Relaxed surfaces of N7Ti6 (P-3m1)

Miller indices refer to the conventional cell with roughly a = 3.0 Å, c = 16.1 Å. A slab's termination, or an adsorbate's site, needn't be the most stable one. Unless it was free, the lattice is the bulk crystal's, which may come from another functional.

A (0001) slab (7 N and 6 Ti atoms), relaxed in r2SCAN:
13
Lattice="2.997 0 0 -1.4985 2.5955 0 0 0 29.1941" pbc="T T F"
N 0 0 7.502
Ti 0 1.73 8.255
N 1.499 0.865 9.797
Ti 0 0 10.918
N 0 1.73 12.153
Ti 1.499 0.865 13.381
N 0 0 14.597
Ti 0 1.73 15.813
N 1.499 0.865 17.041
Ti 0 0 18.276
N 0 1.73 19.397
Ti 1.499 0.865 20.939
N 0 0 21.692

A (01-14) slab (35 N and 30 Ti atoms), relaxed in r2SCAN:
65
Lattice="2.997 0 0 0 18.9638 0 0 0 24.1409" pbc="T T F"
N 0 7.275 7.521
N 0 10.15 7.511
Ti 1.499 8.671 7.592
N 0 13.146 7.624
Ti 1.499 11.656 7.734
N 0 16.094 7.726
N 0 0.102 7.788
N 0 5.966 7.835
N 0 3.07 7.862
Ti 1.499 14.606 7.852
Ti 1.499 17.584 7.922
Ti 1.499 1.587 7.997
Ti 1.499 4.526 8.034
N 1.499 8.692 9.569
Ti 0 10.115 9.689
N 1.499 11.578 9.729
Ti 0 13.049 9.811
N 1.499 14.557 9.843
Ti 0 16.064 9.899
N 1.499 17.532 9.93
Ti 0 0.037 9.956
N 1.499 1.544 9.989
Ti 0 3.047 10.032
N 1.499 4.555 10.038
Ti 0 6.08 10.078
N 1.499 7.472 10.212
N 0 10.081 11.742
Ti 1.499 11.512 11.817
N 0 12.998 11.966
Ti 1.499 14.481 11.98
N 0 15.977 12.003
Ti 1.499 17.469 12.043
N 0 0 12.07
Ti 1.499 1.495 12.098
N 0 2.987 12.138
Ti 1.499 4.483 12.161
N 0 5.966 12.175
Ti 1.499 7.452 12.324
N 0 8.883 12.399
N 1.499 11.491 13.929
Ti 0 12.883 14.063
N 1.499 14.409 14.103
Ti 0 15.917 14.109
N 1.499 1.432 14.211
Ti 0 2.9 14.242
N 1.499 17.42 14.152
Ti 0 18.926 14.185
N 1.499 4.406 14.298
Ti 0 5.915 14.33
N 1.499 7.386 14.412
Ti 0 8.849 14.452
N 1.499 10.272 14.572
Ti 1.499 14.437 16.107
Ti 1.499 17.376 16.144
Ti 1.499 1.38 16.218
Ti 1.499 4.357 16.289
N 0 12.998 16.306
N 0 15.894 16.279
N 0 2.87 16.415
Ti 1.499 7.308 16.407
N 0 18.862 16.352
N 0 5.818 16.517
Ti 1.499 10.293 16.549
N 0 8.814 16.63
N 0 11.688 16.62

A (01-13) slab (35 N and 30 Ti atoms), relaxed in r2SCAN:
65
Lattice="2.997 0 0 -1.4985 17.6768 0 0 0 26.4097" pbc="T T F"
N 0 7.499 7.63
Ti 1.499 8.798 7.717
N 0 10.452 7.683
Ti 1.499 11.974 7.994
N 0 13.504 8.04
Ti 1.499 14.976 8.444
N 0 16.485 8.522
Ti 0 0.286 8.904
N 1.499 1.793 8.946
Ti 0 6.342 9.151
Ti 0 3.244 9.315
N 1.499 4.791 9.333
N 1.499 8.887 9.641
Ti 0 10.298 9.805
N 1.499 7.533 9.985
N 1.499 11.733 9.973
Ti 0 13.189 10.191
N 1.499 14.708 10.389
Ti 0 16.205 10.676
N 1.499 17.672 10.887
Ti 1.499 1.481 11.087
N 0 2.97 11.302
Ti 1.499 4.476 11.53
N 0 5.88 11.822
N 0 10.034 11.851
Ti 1.499 7.331 12.011
Ti 1.499 11.453 12.054
N 0 8.734 12.284
N 0 12.929 12.308
Ti 1.499 14.407 12.467
N 0 15.86 12.773
Ti 1.499 17.342 13.007
N 1.499 1.143 13.205
Ti 0 2.622 13.403
N 1.499 4.103 13.637
Ti 0 5.556 13.942
N 1.499 7.034 14.101
N 1.499 11.229 14.125
Ti 0 8.511 14.355
Ti 0 12.632 14.398
N 1.499 9.929 14.559
N 1.499 14.083 14.588
Ti 0 15.488 14.879
N 1.499 16.993 15.107
Ti 1.499 0.806 15.323
N 0 2.291 15.522
Ti 1.499 3.759 15.734
N 0 5.256 16.021
Ti 1.499 6.774 16.218
N 0 8.23 16.437
N 0 12.43 16.425
Ti 1.499 9.665 16.605
N 0 11.077 16.769
N 0 15.172 17.077
Ti 1.499 16.72 17.095
Ti 1.499 13.622 17.259
N 1.499 0.494 17.463
Ti 0 2.001 17.506
N 1.499 3.478 17.888
Ti 0 4.987 17.965
N 1.499 6.459 18.37
Ti 0 7.989 18.416
N 1.499 9.512 18.727
Ti 0 11.165 18.692
N 1.499 12.464 18.779
